Relaxed point defects in GeBeN2 (Pmc21)

Each is one defect in a periodic cell, named by the atoms that it adds and removes. Nearby atoms may have rearranged, and its site needn't be the most stable one. Unless it was free, the lattice is the bulk crystal's, which may come from another functional.

B in place of one Ge atom (BBe24Ge23N48, charge -1), loosely relaxed in r2SCAN:
96
Lattice="0 -10.2069 0 8.9324 -5.1034 0 0 -5.1034 9.6672" pbc="T T T"
Ge 6.056 -13.649 -0.001
Be 7.466 -11.101 0.004
B 0.004 -8.535 0.002
Ge 2.878 -8.545 0
Be 1.472 -5.997 0.004
Ge 0.001 -3.456 0.004
N 0 -8.567 1.659
N 1.49 -10.983 1.751
N 4.464 -10.977 1.758
N 7.445 -10.978 1.751
N 1.495 -5.874 1.751
N 4.476 -5.874 1.757
N 7.451 -5.88 1.751
N 5.958 -13.659 1.877
N 2.976 -8.556 1.877
N 5.953 -8.558 1.873
N 0 -3.458 1.877
N 2.981 -3.455 1.873
Be 7.484 -14.46 2.338
Be 1.451 -9.357 2.338
Ge 0.003 -6.827 2.327
Ge 2.974 -11.865 2.417
Ge 5.96 -11.865 2.41
Be 4.459 -9.368 2.407
Be 7.446 -9.382 2.409
Ge 2.978 -6.762 2.409
Ge 5.965 -6.76 2.417
Be 1.487 -4.278 2.409
Be 4.475 -4.264 2.407
Ge 0.004 -1.658 2.411
N 7.455 -14.545 4.15
N 1.478 -9.442 4.149
N 4.464 -14.544 4.173
N 4.467 -9.44 4.173
N 7.442 -9.442 4.164
N 0.002 -6.774 4.242
N 1.49 -4.339 4.163
N 0.003 -11.863 4.285
N 2.975 -11.863 4.298
N 5.956 -11.862 4.291
N 2.981 -6.758 4.29
N 5.963 -6.76 4.298
Be 7.463 -16.155 4.837
Ge 2.972 -13.662 4.849
Ge 5.964 -13.662 4.827
Be 1.475 -11.051 4.837
Be 4.468 -11.049 4.832
Be 7.456 -11.049 4.812
Ge 0.001 -8.55 4.829
Ge 2.97 -8.558 4.828
Ge 5.961 -8.558 4.85
Be 1.482 -5.946 4.812
Be 4.47 -5.946 4.832
Ge 0.001 -3.45 4.831
N 4.468 -16.081 6.588
N 7.467 -16.1 6.605
N 1.472 -10.996 6.605
N 4.471 -10.978 6.587
N 7.455 -10.97 6.59
N 1.484 -5.866 6.59
N 0 -13.67 6.685
N 2.964 -13.662 6.727
N 5.957 -13.665 6.709
N 0 -8.56 6.707
N 2.976 -8.562 6.709
N 5.969 -8.559 6.727
Ge 5.965 -11.86 7.248
Ge 2.971 -6.758 7.247
Ge 5.961 -16.963 7.26
Be 1.426 -14.457 7.307
Be 4.451 -14.473 7.259
Be 7.451 -14.491 7.252
Ge 0.003 -11.921 7.334
Ge 2.976 -11.86 7.261
Be 1.481 -9.387 7.252
Be 4.483 -9.37 7.259
Be 7.508 -9.354 7.308
Ge 0.003 -6.764 7.253
N 7.443 -14.562 9.007
N 4.42 -14.524 9.011
N 1.489 -9.457 9.007
N 4.512 -9.421 9.011
N 5.944 -16.951 9.129
N 1.296 -14.43 9.076
N 2.993 -11.847 9.129
N 5.981 -11.842 9.122
N 7.637 -9.326 9.076
N 0.002 -6.766 9.122
N 2.956 -6.738 9.121
N 0.002 -12.05 9.197
Be 1.427 -16.082 9.663
Be 4.455 -16.14 9.664
Ge 5.941 -13.653 9.665
Be 4.482 -11.036 9.664
Be 7.511 -10.977 9.663
Ge 2.993 -8.55 9.665

B in place of one Ge atom (BBe24Ge23N48, charge +1), loosely relaxed in r2SCAN:
96
Lattice="0 -10.2069 0 8.9324 -5.1034 0 0 -5.1034 9.6672" pbc="T T T"
Ge 6.034 -13.642 0.032
Be 4.41 -11.03 0.019
Ge 8.919 -8.6 0.022
Ge 5.903 -8.488 0.005
Ge 2.94 -8.433 0.029
Be 1.618 -6.013 0.01
Be 4.531 -5.902 0.005
Be 7.498 -5.889 0.021
Ge 2.994 -3.491 0.005
B 8.799 -13.725 0.124
Be 7.089 -10.88 0.123
Be 1.468 -1.156 0.105
N 8.885 -13.692 1.683
N 1.486 -11 1.72
N 7.423 -10.989 1.737
N 1.491 -5.893 1.734
N 4.459 -10.979 1.763
N 4.473 -5.874 1.772
N 7.435 -5.884 1.763
N 5.944 -13.664 1.898
N 5.934 -8.551 1.873
N 8.92 -8.568 1.886
N 2.957 -8.549 1.883
N 2.97 -3.465 1.874
Ge 8.928 -11.93 2.329
Be 1.444 -9.362 2.344
Be 7.449 -14.478 2.384
Ge 2.98 -11.876 2.427
Ge 5.938 -11.881 2.445
Be 4.451 -9.369 2.42
Be 7.421 -9.375 2.415
Ge 5.953 -6.759 2.447
Ge 8.915 -6.762 2.419
Ge 2.977 -6.749 2.444
Be 1.484 -4.288 2.407
Be 4.467 -4.272 2.428
N 7.416 -9.456 4.146
N 1.471 -9.442 4.136
N 7.444 -14.555 4.172
N 4.457 -14.549 4.185
N 8.927 -11.88 4.234
N 4.46 -9.438 4.175
N 1.491 -4.35 4.151
N 0.003 -11.867 4.282
N 2.973 -11.862 4.293
N 5.954 -11.867 4.308
N 2.974 -6.757 4.315
N 5.963 -6.76 4.323
Be 7.462 -16.16 4.842
Ge 2.967 -13.659 4.841
Ge 5.953 -13.67 4.845
Ge 8.927 -13.66 4.832
Be 7.449 -11.053 4.815
Be 1.485 -11.049 4.818
Be 4.47 -11.043 4.832
Ge 2.963 -8.564 4.834
Ge 8.916 -8.574 4.772
Be 1.478 -5.94 4.815
Be 4.466 -5.945 4.85
Ge 5.952 -8.562 4.858
N 4.468 -16.078 6.609
N 1.495 -10.987 6.587
N 4.488 -10.961 6.578
N 7.462 -10.971 6.598
N 8.907 -8.59 6.614
N 1.483 -5.834 6.632
N 7.486 -16.107 6.653
N 5.952 -13.667 6.726
N 8.931 -13.66 6.715
N 2.958 -13.645 6.72
N 2.968 -8.559 6.717
N 5.972 -8.559 6.739
Be 1.417 -14.383 7.198
Ge 0.048 -11.96 7.221
Ge 5.97 -11.855 7.241
Ge 3.008 -11.839 7.245
Be 1.476 -9.387 7.247
Ge 2.968 -6.757 7.242
Ge 5.958 -16.97 7.259
Be 4.439 -14.466 7.256
Be 7.444 -14.485 7.256
Be 4.488 -9.362 7.257
Be 7.495 -9.36 7.294
Ge 0.006 -6.762 7.255
N 7.401 -14.552 9.021
N 4.388 -14.517 9.02
N 1.191 -13.84 8.958
N 1.472 -9.495 9.009
N 4.524 -9.405 9.011
N 5.926 -16.944 9.137
N 0.485 -12.439 9.057
N 3.104 -11.781 9.122
N 6.005 -11.814 9.119
N 7.61 -9.329 9.104
N 0.019 -6.784 9.139
N 2.938 -6.762 9.131

B in place of one Ge atom (BBe24Ge23N48, atomic moments summing to 0.8 μB), loosely relaxed in r2SCAN:
96
Lattice="0 -10.2069 0 8.9324 -5.1034 0 0 -5.1034 9.6672" pbc="T T T"
Ge 6.042 -13.653 0.008
B 8.92 -13.661 0.021
Be 7.447 -11.104 0.013
Be 1.422 -10.996 0.004
Be 4.444 -11.042 0.004
Ge 5.934 -8.551 0.002
Ge 8.928 -8.562 0.01
Ge 2.878 -8.544 0.007
Be 1.466 -6.004 0.012
Be 4.475 -5.938 0.004
Be 7.497 -5.888 0.005
Ge 2.989 -3.448 0.003
N 8.923 -13.672 1.66
N 1.484 -10.981 1.747
N 7.445 -5.88 1.75
N 4.461 -10.976 1.757
N 7.441 -10.982 1.751
N 1.492 -5.876 1.752
N 4.472 -5.873 1.759
N 5.952 -13.659 1.882
N 2.97 -8.555 1.881
N 5.951 -8.559 1.875
N 8.929 -8.56 1.88
N 2.974 -3.453 1.876
Be 7.479 -14.458 2.35
Ge 0.003 -6.823 2.339
Ge 2.973 -11.861 2.422
Ge 5.954 -11.863 2.418
Be 1.456 -9.352 2.351
Be 4.461 -9.365 2.414
Be 7.447 -9.378 2.416
Ge 2.978 -6.758 2.418
Ge 5.959 -6.759 2.423
Ge 8.931 -6.758 2.418
Be 1.487 -4.275 2.416
Be 4.473 -4.262 2.415
N 1.474 -9.44 4.149
N 4.461 -14.543 4.176
N 7.451 -14.545 4.151
N 4.464 -9.439 4.175
N 7.439 -9.442 4.165
N 0 -6.774 4.246
N 1.487 -4.339 4.165
N 0 -11.862 4.289
N 2.971 -11.862 4.3
N 5.953 -11.86 4.296
N 2.979 -6.757 4.295
N 5.96 -6.759 4.301
Be 7.457 -16.159 4.842
Ge 5.959 -13.662 4.832
Ge 8.929 -13.656 4.833
Be 1.47 -11.054 4.842
Be 7.449 -11.052 4.818
Be 4.462 -11.049 4.836
Ge 2.967 -8.558 4.832
Ge 8.929 -8.557 4.833
Be 1.478 -5.948 4.817
Be 4.466 -5.947 4.837
Ge 2.969 -13.663 4.853
Ge 5.957 -8.559 4.854
N 4.467 -16.08 6.591
N 7.465 -16.098 6.608
N 1.469 -10.994 6.607
N 4.467 -10.977 6.589
N 7.452 -10.968 6.593
N 1.482 -5.864 6.593
N 8.929 -18.773 6.688
N 2.96 -13.662 6.731
N 5.955 -13.665 6.713
N 8.929 -13.663 6.711
N 2.973 -8.561 6.713
N 5.967 -8.56 6.732
Ge 5.962 -11.859 7.249
Ge 2.971 -6.755 7.248
Ge 5.958 -16.963 7.261
Be 1.428 -14.453 7.308
Be 4.451 -14.47 7.262
Be 7.451 -14.488 7.256
Ge 0.002 -11.918 7.332
Ge 2.976 -11.858 7.261
Be 1.482 -9.384 7.255
Be 4.482 -9.367 7.262
Be 7.507 -9.352 7.31
Ge 0.001 -6.761 7.253
N 7.44 -14.563 9.009
N 4.416 -14.524 9.012
N 1.485 -9.456 9.008
N 4.506 -9.422 9.012
N 5.944 -16.951 9.132
N 1.29 -14.418 9.076
N 8.931 -11.866 9.124
N 2.989 -11.845 9.132
N 5.978 -11.841 9.124
N 7.631 -9.32 9.08
N 2.951 -6.735 9.123
N 0.005 -12.048 9.199
